Relaxed surfaces of MgSnB2O6 (R-3)

Miller indices refer to the conventional cell with roughly a = 4.8 Å, c = 15.2 Å. A slab's termination, or an adsorbate's site, needn't be the most stable one. Unless it was free, the lattice is the bulk crystal's, which may come from another functional.

A (10-14) slab (6 B, 3 Mg, 18 O and 3 Sn atoms), relaxed in r2SCAN:
30
Lattice="4.7147 0 0 0 7.3771 0 0 0 21.4802" pbc="T T F"
O 0.809 2.962 7.178
O 3.984 6.616 7.2
O 1.371 0.213 7.841
B 4.666 0.154 7.845
B 0.06 3.812 7.94
O 3.384 3.787 7.874
Mg 2.433 5.733 8.01
Sn 2.313 2.018 8.101
O 4.04 1.126 8.694
O 0.698 4.702 8.804
O 1.666 2.308 9.999
O 3.048 5.959 9.954
Mg 0 1.351 10.74
O 3.731 3.214 10.748
Sn 0 5.039 10.74
O 0.984 6.864 10.732
B 2.356 6.854 10.722
B 2.358 3.225 10.759
O 3.049 0.393 11.481
O 1.666 4.12 11.526
O 4.017 5.376 12.676
O 0.675 1.575 12.786
Sn 2.402 0.684 13.379
Mg 2.282 4.345 13.47
B 4.655 6.266 13.54
B 0.049 2.548 13.635
O 3.344 2.488 13.639
O 1.331 6.292 13.606
O 0.731 3.462 14.28
O 3.905 7.116 14.302

A (10-14) slab with OH added as an adsorbate (12 B, 1 H, 6 Mg, 37 O and 6 Sn atoms, net moment 1 μB), relaxed in r2SCAN with the first 36 atoms held:
62
Lattice="4.7147 7.3771 0 -4.7147 7.3771 0 0 0 21.4802" pbc="T T F"
O 0.809 2.962 5.928
O 0.809 10.339 5.928
O -0.731 6.616 5.95
O 3.984 6.616 5.95
B -0.049 0.154 6.595
O -1.331 3.787 6.624
B -0.049 7.531 6.595
O -3.344 7.59 6.591
O 1.371 7.59 6.591
O -1.331 11.164 6.624
B 0.06 3.812 6.69
B 0.06 11.189 6.69
Mg -2.282 5.733 6.76
Mg 2.433 5.733 6.76
Sn -2.402 9.395 6.851
Sn 2.313 9.395 6.851
O -0.675 1.126 7.444
O -0.675 8.503 7.444
O 0.698 4.702 7.554
O 0.698 12.079 7.554
O -1.666 5.959 8.704
O 3.048 5.959 8.704
O -3.049 9.685 8.749
O 1.666 9.685 8.749
Mg 0 1.351 9.49
O -0.984 3.214 9.498
Sn 0 5.039 9.49
O -3.731 6.864 9.482
B -2.358 6.854 9.472
O 0.984 6.864 9.482
B 2.356 6.854 9.472
Mg 0 8.728 9.49
B -2.356 10.602 9.509
O -0.984 10.591 9.498
B 2.358 10.602 9.509
Sn 0 12.416 9.49
O 1.68 4.15 10.255
O -1.663 7.733 10.274
O 3.047 7.757 10.251
O 1.669 11.492 10.285
O 0.703 1.686 11.372
O -0.695 12.732 11.407
O -0.649 5.287 11.492
O 0.68 8.971 11.539
Mg 2.368 4.392 12.129
Sn 2.387 8.05 12.144
Mg -2.415 4.313 12.229
Sn -2.39 8.101 12.197
O -3.382 6.251 12.342
B -0.067 6.272 12.309
B -0.042 13.585 12.29
O 1.328 6.303 12.374
O -1.373 9.908 12.374
B 0.044 9.943 12.385
B 0.147 2.303 12.563
O -1.314 2.367 12.573
O 0.655 3.637 12.925
O -0.832 7.128 13.027
O 0.744 10.84 13.043
O 3.888 7.018 13.073
O 0.894 1.518 13.688
H 0.284 0.785 13.924

A (10-14) slab with OH added as an adsorbate (12 B, 1 H, 6 Mg, 37 O and 6 Sn atoms, net moment 1 μB), relaxed in r2SCAN with the first 36 atoms held:
62
Lattice="4.7147 7.3771 0 -4.7147 7.3771 0 0 0 21.4802" pbc="T T F"
O 0.809 2.962 5.928
O 0.809 10.339 5.928
O -0.731 6.616 5.95
O 3.984 6.616 5.95
B -0.049 0.154 6.595
O -1.331 3.787 6.624
B -0.049 7.531 6.595
O -3.344 7.59 6.591
O 1.371 7.59 6.591
O -1.331 11.164 6.624
B 0.06 3.812 6.69
B 0.06 11.189 6.69
Mg -2.282 5.733 6.76
Mg 2.433 5.733 6.76
Sn -2.402 9.395 6.851
Sn 2.313 9.395 6.851
O -0.675 1.126 7.444
O -0.675 8.503 7.444
O 0.698 4.702 7.554
O 0.698 12.079 7.554
O -1.666 5.959 8.704
O 3.048 5.959 8.704
O -3.049 9.685 8.749
O 1.666 9.685 8.749
Mg 0 1.351 9.49
O -0.984 3.214 9.498
Sn 0 5.039 9.49
O -3.731 6.864 9.482
B -2.358 6.854 9.472
O 0.984 6.864 9.482
B 2.356 6.854 9.472
Mg 0 8.728 9.49
B -2.356 10.602 9.509
O -0.984 10.591 9.498
B 2.358 10.602 9.509
Sn 0 12.416 9.49
O 3.051 7.767 10.23
O 1.67 4.125 10.276
O -1.669 7.737 10.28
O 1.668 11.499 10.275
O 0.671 1.611 11.425
O -0.695 12.77 11.427
O -0.631 5.285 11.48
O 0.719 8.959 11.526
Sn 2.405 8.044 12.119
Mg 2.365 4.341 12.175
Mg -2.438 4.383 12.205
Sn -2.318 8.106 12.247
B 0.036 2.474 12.295
B -0.019 6.244 12.299
O -3.364 6.276 12.329
O -1.317 9.924 12.282
B -0.024 13.65 12.276
O -1.35 2.489 12.379
O 1.38 6.253 12.364
B 0.084 9.953 12.351
O -0.753 7.111 13.023
O 3.954 7.154 13.041
O 0.775 10.84 13.03
O 0.766 3.368 13.056
O -3.13 8.78 14.026
H -3.979 8.329 14.181

A (10-14) slab with OH added as an adsorbate (12 B, 1 H, 6 Mg, 37 O and 6 Sn atoms, net moment 1 μB), relaxed in r2SCAN with the first 36 atoms held:
62
Lattice="4.7147 7.3771 0 -4.7147 7.3771 0 0 0 21.4802" pbc="T T F"
O 0.809 2.962 5.928
O 0.809 10.339 5.928
O -0.731 6.616 5.95
O 3.984 6.616 5.95
B -0.049 0.154 6.595
O -1.331 3.787 6.624
B -0.049 7.531 6.595
O -3.344 7.59 6.591
O 1.371 7.59 6.591
O -1.331 11.164 6.624
B 0.06 3.812 6.69
B 0.06 11.189 6.69
Mg -2.282 5.733 6.76
Mg 2.433 5.733 6.76
Sn -2.402 9.395 6.851
Sn 2.313 9.395 6.851
O -0.675 1.126 7.444
O -0.675 8.503 7.444
O 0.698 4.702 7.554
O 0.698 12.079 7.554
O -1.666 5.959 8.704
O 3.048 5.959 8.704
O -3.049 9.685 8.749
O 1.666 9.685 8.749
Mg 0 1.351 9.49
O -0.984 3.214 9.498
Sn 0 5.039 9.49
O -3.731 6.864 9.482
B -2.358 6.854 9.472
O 0.984 6.864 9.482
B 2.356 6.854 9.472
Mg 0 8.728 9.49
B -2.356 10.602 9.509
O -0.984 10.591 9.498
B 2.358 10.602 9.509
Sn 0 12.416 9.49
O -1.675 7.8 10.204
O 1.664 4.103 10.295
O 3.041 7.753 10.26
O 1.659 11.481 10.291
O -0.732 5.428 11.342
O -0.684 12.756 11.433
O 0.686 1.551 11.521
O 0.651 8.907 11.579
Sn -2.283 8.047 12.1
Mg 2.337 4.337 12.198
Sn 2.329 7.931 12.155
Mg -2.373 4.366 12.309
B -0.042 13.644 12.298
O -1.382 2.39 12.415
B 0.001 2.416 12.383
O -3.367 6.307 12.365
O -1.378 9.879 12.385
B 0.049 9.92 12.404
O 1.326 6.147 12.502
B -0.145 5.997 12.554
O 0.738 10.836 13.03
O 0.759 3.293 13.096
O 3.916 7.107 13.064
O -0.745 7.233 13.064
O -0.684 5.067 13.593
H 0.006 4.286 13.736

A (10-14) slab with OH added as an adsorbate (12 B, 1 H, 6 Mg, 37 O and 6 Sn atoms, net moment 1 μB), relaxed in HSE06+D4 with the first 36 atoms held:
62
Lattice="4.7147 7.3771 0 -4.7147 7.3771 0 0 0 21.4802" pbc="T T F"
O 0.809 2.962 5.928
O 0.809 10.339 5.928
O -0.731 6.616 5.95
O 3.984 6.616 5.95
B -0.049 0.154 6.595
O -1.331 3.787 6.624
B -0.049 7.531 6.595
O -3.344 7.59 6.591
O 1.371 7.59 6.591
O -1.331 11.164 6.624
B 0.06 3.812 6.69
B 0.06 11.189 6.69
Mg -2.282 5.733 6.76
Mg 2.433 5.733 6.76
Sn -2.402 9.395 6.851
Sn 2.313 9.395 6.851
O -0.675 1.126 7.444
O -0.675 8.503 7.444
O 0.698 4.702 7.554
O 0.698 12.079 7.554
O -1.666 5.959 8.704
O 3.048 5.959 8.704
O -3.049 9.685 8.749
O 1.666 9.685 8.749
Mg 0 1.351 9.49
O -0.984 3.214 9.498
Sn 0 5.039 9.49
O -3.731 6.864 9.482
B -2.358 6.854 9.472
O 0.984 6.864 9.482
B 2.356 6.854 9.472
Mg 0 8.728 9.49
B -2.356 10.602 9.509
O -0.984 10.591 9.498
B 2.358 10.602 9.509
Sn 0 12.416 9.49
O 3.051 7.765 10.222
O 1.668 4.124 10.267
O -1.671 7.738 10.272
O 1.666 11.501 10.263
O 0.678 1.611 11.403
O -0.69 12.769 11.414
O -0.625 5.281 11.465
O 0.73 8.953 11.513
Sn 2.407 8.038 12.097
Mg 2.375 4.334 12.151
Mg -2.441 4.388 12.182
Sn -2.314 8.108 12.224
B 0.038 2.455 12.279
B -0.017 6.245 12.276
O -3.366 6.284 12.309
O 1.378 6.257 12.348
O -1.307 9.917 12.252
B 0.092 9.948 12.325
B -0.023 13.654 12.255
O -1.342 2.47 12.364
O 0.772 3.349 13.044
O -0.758 7.108 12.992
O 3.948 7.152 13.012
O 0.78 10.836 12.999
O -3.143 8.812 13.971
H -3.971 8.341 14.154

A (10-14) slab (12 B, 6 Mg, 36 O and 6 Sn atoms), relaxed in HSE06+D4 with the first 36 atoms held:
60
Lattice="4.7147 7.3771 0 -4.7147 7.3771 0 0 0 21.4802" pbc="T T F"
O 0.809 2.962 5.928
O 0.809 10.339 5.928
O -0.731 6.616 5.95
O 3.984 6.616 5.95
B -0.049 0.154 6.595
O -1.331 3.787 6.624
B -0.049 7.531 6.595
O -3.344 7.59 6.591
O 1.371 7.59 6.591
O -1.331 11.164 6.624
B 0.06 3.812 6.69
B 0.06 11.189 6.69
Mg -2.282 5.733 6.76
Mg 2.433 5.733 6.76
Sn -2.402 9.395 6.851
Sn 2.313 9.395 6.851
O -0.675 1.126 7.444
O -0.675 8.503 7.444
O 0.698 4.702 7.554
O 0.698 12.079 7.554
O -1.666 5.959 8.704
O 3.048 5.959 8.704
O -3.049 9.685 8.749
O 1.666 9.685 8.749
Mg 0 1.351 9.49
O -0.984 3.214 9.498
Sn 0 5.039 9.49
O -3.731 6.864 9.482
B -2.358 6.854 9.472
O 0.984 6.864 9.482
B 2.356 6.854 9.472
Mg 0 8.728 9.49
B -2.356 10.602 9.509
O -0.984 10.591 9.498
B 2.358 10.602 9.509
Sn 0 12.416 9.49
O -1.666 7.771 10.22
O 3.048 7.771 10.22
O 1.664 4.121 10.264
O 1.664 11.498 10.264
O -0.697 5.377 11.409
O -0.697 12.754 11.409
O 0.68 1.571 11.523
O 0.68 8.948 11.523
Sn -2.315 8.058 12.102
Sn 2.4 8.058 12.102
Mg -2.44 4.34 12.199
Mg 2.275 4.34 12.199
O -3.391 6.302 12.335
B -0.063 6.271 12.266
O 1.324 6.302 12.335
B -0.063 13.648 12.266
O -1.371 2.476 12.364
B 0.046 2.541 12.361
O -1.371 9.853 12.364
B 0.046 9.918 12.361
O 0.726 3.458 12.999
O -0.821 7.115 13.021
O 3.894 7.115 13.021
O 0.726 10.835 12.999

A (10-14) slab with OH added as an adsorbate (12 B, 1 H, 6 Mg, 37 O and 6 Sn atoms, net moment 1 μB), relaxed in HSE06+D4 with the first 36 atoms held:
62
Lattice="4.7147 7.3771 0 -4.7147 7.3771 0 0 0 21.4802" pbc="T T F"
O 0.809 2.962 5.928
O 0.809 10.339 5.928
O -0.731 6.616 5.95
O 3.984 6.616 5.95
B -0.049 0.154 6.595
O -1.331 3.787 6.624
B -0.049 7.531 6.595
O -3.344 7.59 6.591
O 1.371 7.59 6.591
O -1.331 11.164 6.624
B 0.06 3.812 6.69
B 0.06 11.189 6.69
Mg -2.282 5.733 6.76
Mg 2.433 5.733 6.76
Sn -2.402 9.395 6.851
Sn 2.313 9.395 6.851
O -0.675 1.126 7.444
O -0.675 8.503 7.444
O 0.698 4.702 7.554
O 0.698 12.079 7.554
O -1.666 5.959 8.704
O 3.048 5.959 8.704
O -3.049 9.685 8.749
O 1.666 9.685 8.749
Mg 0 1.351 9.49
O -0.984 3.214 9.498
Sn 0 5.039 9.49
O -3.731 6.864 9.482
B -2.358 6.854 9.472
O 0.984 6.864 9.482
B 2.356 6.854 9.472
Mg 0 8.728 9.49
B -2.356 10.602 9.509
O -0.984 10.591 9.498
B 2.358 10.602 9.509
Sn 0 12.416 9.49
O 1.677 4.147 10.248
O 3.047 7.755 10.245
O -1.665 7.735 10.265
O 1.666 11.492 10.274
O 0.713 1.679 11.358
O -0.696 12.727 11.394
O -0.652 5.293 11.47
O 0.687 8.966 11.53
Mg 2.375 4.382 12.107
Sn 2.386 8.041 12.124
Mg -2.423 4.325 12.199
Sn -2.388 8.096 12.175
O -3.391 6.255 12.32
B -0.073 6.272 12.283
B -0.047 13.583 12.272
O 1.32 6.305 12.355
O -1.368 9.897 12.354
B 0.047 9.937 12.362
B 0.147 2.274 12.548
O -1.307 2.343 12.55
O 0.665 3.612 12.919
O -0.841 7.122 13.001
O 0.744 10.84 13.011
O 3.877 7.006 13.051
O 0.886 1.491 13.659
H 0.281 0.751 13.877

A (01-12) slab (6 B, 3 Mg, 18 O and 3 Sn atoms), relaxed in r2SCAN:
30
Lattice="4.7076 0 0 0 5.6869 0 0 0 27.1398" pbc="T T F"
O 1.161 4.822 8.376
B 4.578 4.787 8.766
O 3.757 0.221 8.985
O 3.967 3.591 9.175
Sn 2.367 4.65 9.95
Mg 4.643 1.817 9.994
O 1.667 2.792 10.667
O 0.833 0.036 10.875
O 3.382 5.085 11.744
B 2.334 2.271 11.766
O 3.711 2.269 11.773
B 0.05 5.094 11.811
O 1.657 1.728 12.832
O 0.695 4.477 12.862
Sn 0 2.685 13.57
Mg 2.354 5.529 13.57
O 4.013 0.893 14.278
O 3.051 3.642 14.308
B 4.658 0.276 15.329
O 1.325 0.285 15.396
O 0.997 3.101 15.367
B 2.374 3.099 15.374
O 3.875 5.334 16.264
O 3.04 2.578 16.473
Mg 0.064 3.554 17.146
Sn 2.341 0.72 17.19
O 0.74 1.779 17.965
O 0.951 5.149 18.155
B 0.13 0.583 18.374
O 3.547 0.548 18.764

A (2-1-16) slab (12 B, 6 Mg, 36 O and 6 Sn atoms), relaxed in r2SCAN:
60
Lattice="7.3826 0 0 -3.0018 7.5811 0 0 0 26.5588" pbc="T T F"
O 2.73 6.95 8.456
B 2.188 5.664 8.589
O 2.971 4.583 8.747
O 0.774 5.747 8.712
O 4.689 1.913 8.792
Sn 3.871 0.147 9.137
O 1.957 0.814 9.121
Mg 0.002 0.154 9.264
O 0.742 2.813 9.457
B 1.816 2.127 9.741
B 5.513 2.256 9.825
O 5.533 3.551 10.278
O 6.243 1.257 10.464
O 4.675 6.193 10.517
Mg 0.082 4.274 10.619
Sn 3.661 4.332 10.614
O 2.78 2.451 10.716
O 0.945 7.464 11.139
O 1.865 5.269 11.16
B -1.868 6.545 11.553
B 1.857 6.547 11.64
O 1.102 0.265 12.023
O -0.973 5.628 12.042
O 0.282 2.999 12.339
Mg 2.963 1.223 12.425
Sn 6.672 1.205 12.478
O 2.759 6.935 12.599
O 4.848 2.112 12.746
O 3.973 4.316 12.69
B 4.855 3.403 13.215
B 1.149 3.359 13.344
O 1.156 4.65 13.813
O 2.031 2.446 13.868
O 0.243 7.408 13.96
Mg 3.041 5.539 14.134
Sn -0.669 5.557 14.081
O 5.721 3.764 14.22
O -0.406 1.134 14.517
O -2.481 6.497 14.536
B 4.146 0.215 14.918
B 0.489 0.217 15.006
O 4.139 1.493 15.399
O 2.057 6.879 15.419
O 3.223 4.311 15.843
Sn 2.343 2.43 15.945
Mg 5.921 2.488 15.94
O 1.329 0.569 16.042
O -0.24 5.505 16.095
O 0.471 3.211 16.281
B 0.49 4.506 16.733
B 4.188 4.635 16.818
O 5.262 3.95 17.101
Mg -1.38 6.609 17.295
O 4.047 5.948 17.438
Sn 2.132 6.615 17.422
O 5.23 1.016 17.847
O 3.033 2.179 17.812
O 1.314 4.849 17.767
B 3.816 1.098 17.97
O 0.272 7.393 18.103

A (0001) slab (12 B, 6 Mg, 36 O and 6 Sn atoms), relaxed in r2SCAN:
60
Lattice="4.7076 0 0 0 8.1538 0 0 0 29.3062" pbc="T T F"
Mg 0.027 8.141 7.793
O 1.829 8.027 8.316
O 3.923 1.575 8.356
O 1.337 2.6 8.406
B 4.7 2.751 8.434
B 2.356 6.737 8.421
O 3.731 6.665 8.375
O 4.035 3.905 8.521
O 1.582 5.663 8.463
Sn 2.344 1.45 9.668
Sn 0.015 5.351 9.672
O 3.309 0.014 10.826
O 0.675 1.183 10.874
O 3.057 2.887 10.937
O 1.005 4.07 10.947
B 2.375 4.086 10.919
O 3.06 5.274 10.911
O 0.659 6.959 10.86
B 4.687 8.149 10.876
Mg 2.343 6.798 12.14
Mg 0.011 2.715 12.179
O 1.657 0.169 13.422
O 3.731 1.341 13.422
B 2.355 1.354 13.437
O 1.674 2.548 13.441
O 4.012 4.252 13.436
O 1.374 5.435 13.436
B 4.706 5.441 13.436
O 4.026 6.639 13.42
Sn 0 0 14.653
Sn 2.354 4.077 14.653
O 0.681 1.515 15.886
B 0.002 2.713 15.871
O 3.334 2.719 15.87
O 0.695 3.902 15.87
O 3.033 5.606 15.865
O 0.976 6.812 15.884
B 2.352 6.8 15.869
O 3.051 7.985 15.884
Mg 4.696 5.438 17.127
Mg 2.365 1.356 17.166
B 0.02 0.005 18.431
O 4.049 1.195 18.447
O 1.648 2.88 18.395
B 2.332 4.068 18.387
O 3.703 4.084 18.359
O 1.65 5.266 18.369
O 4.032 6.971 18.433
O 1.398 8.139 18.481
Sn 4.693 2.803 19.634
Sn 2.363 6.704 19.638
O 3.125 2.491 20.844
O 0.673 4.249 20.785
B 2.351 1.417 20.885
O 0.977 1.489 20.931
B 0.007 5.403 20.872
O 3.371 5.554 20.9
O 2.879 0.127 20.99
O 0.784 6.578 20.95
Mg 4.68 0.013 21.513

A (10-14) slab (12 B, 6 Mg, 36 O and 6 Sn atoms), relaxed in r2SCAN with the first 20 atoms held:
60
Lattice="4.7076 0 0 0 7.3826 0 0 0 29.7734" pbc="T T F"
O 0.7 1.647 12.728
O 4.034 5.364 12.677
Sn 2.354 0.689 13.507
B 0 2.512 13.533
O 3.334 2.505 13.517
Mg 2.354 4.381 13.507
B 0 6.25 13.482
O 1.373 6.256 13.498
O 0.673 3.398 14.338
O 4.008 7.115 14.286
O 1.681 0.983 15.436
O 3.054 4.648 15.487
B 2.354 1.869 16.241
Mg 0 0 16.266
O 3.727 1.876 16.256
Sn 0 3.691 16.266
O 0.981 5.507 16.276
B 2.354 5.514 16.291
O 1.654 2.734 17.045
O 3.027 6.4 17.096
O 0.804 2.97 7.186
O 3.981 6.632 7.222
O 1.371 0.232 7.854
B 4.66 0.168 7.861
B 0.059 3.826 7.944
O 3.378 3.808 7.886
Mg 2.431 5.764 8.04
Sn 2.307 2.037 8.12
O 4.031 1.14 8.711
O 0.707 4.717 8.805
O 1.659 2.317 10.017
O 3.046 5.992 9.994
Mg 4.685 1.349 10.746
O 3.723 3.234 10.739
Sn 0.012 5.051 10.73
O 0.976 6.883 10.741
B 2.352 3.231 10.781
B 2.351 6.875 10.783
O 3.031 0.385 11.577
O 1.659 4.118 11.563
O 0.694 0.263 18.21
O 4.03 3.995 18.196
B 0.002 1.149 18.992
O 3.338 1.146 19.035
Mg 2.376 3.032 19.027
B 0.002 4.888 18.99
O 1.378 4.881 19.032
Sn 2.342 6.713 19.043
O 0.694 2.063 19.756
O 4.016 5.772 19.78
O 1.647 7.047 20.968
O 3.031 3.241 21.062
Sn 0.046 2.344 21.654
Mg 4.63 6 21.733
B 2.294 0.554 21.829
O 3.684 0.573 21.887
O 0.983 4.149 21.919
B 2.401 4.213 21.912
O 1.55 1.411 22.587
O 3.081 5.132 22.552

A (01-18) slab (12 B, 6 Mg, 36 O and 6 Sn atoms), relaxed in r2SCAN:
60
Lattice="4.7151 0 0 0 11.9735 0 0 0 23.8394" pbc="T T F"
O 4.082 0.253 6.555
O 0.072 2.58 7.089
B 0.134 1.254 7.195
O 4.204 8.878 7.191
B 0.089 7.701 7.612
O 1.438 7.617 7.677
Mg 0.038 4.381 7.807
Sn 4.676 10.727 7.778
O 4.049 6.55 7.972
O 0.965 0.555 8.145
O 1.744 4.9 8.733
O 3.047 10.957 8.953
Sn 2.417 6.874 9.227
B 2.361 3.845 9.357
O 3.73 3.829 9.415
B 2.361 9.843 9.397
O 0.99 9.884 9.403
Mg 2.308 0.838 9.514
O 1.656 2.782 9.857
O 3.051 8.752 9.866
O 0.739 7.167 10.494
O 4.03 1.21 10.588
O 3.356 6.114 10.943
B 0.022 6.101 10.967
B 4.693 0.123 11.122
Sn 0.009 3.117 11.056
Mg 0.005 9.049 11.095
O 1.352 0.129 11.154
O 0.694 5.005 11.485
O 4.004 11.017 11.611
O 3.068 3.455 12.229
O 1.663 9.466 12.354
O 1.005 2.369 12.685
B 2.38 2.375 12.718
Mg 2.352 5.423 12.745
Sn 2.349 11.355 12.784
B 2.336 8.371 12.872
O 3.716 8.358 12.896
O 3.042 1.288 13.251
O 1.619 7.305 13.345
O 4.022 5.72 13.973
O 0.702 11.69 13.982
Mg 0.049 1.66 14.326
O 1.368 4.587 14.436
B 4.712 4.629 14.443
O 3.343 10.642 14.425
B 4.712 10.627 14.482
Sn 4.656 7.598 14.612
O 4.026 3.514 14.887
O 0.613 9.571 15.107
O 1.393 1.943 15.695
O 3.024 7.922 15.867
Mg 2.319 10.09 16.032
Sn 2.397 3.745 16.061
B 2.269 6.77 16.227
O 0.92 6.855 16.162
B 2.223 1.244 16.644
O 2.868 5.593 16.649
O 2.286 11.892 16.751
O 2.99 2.245 17.284
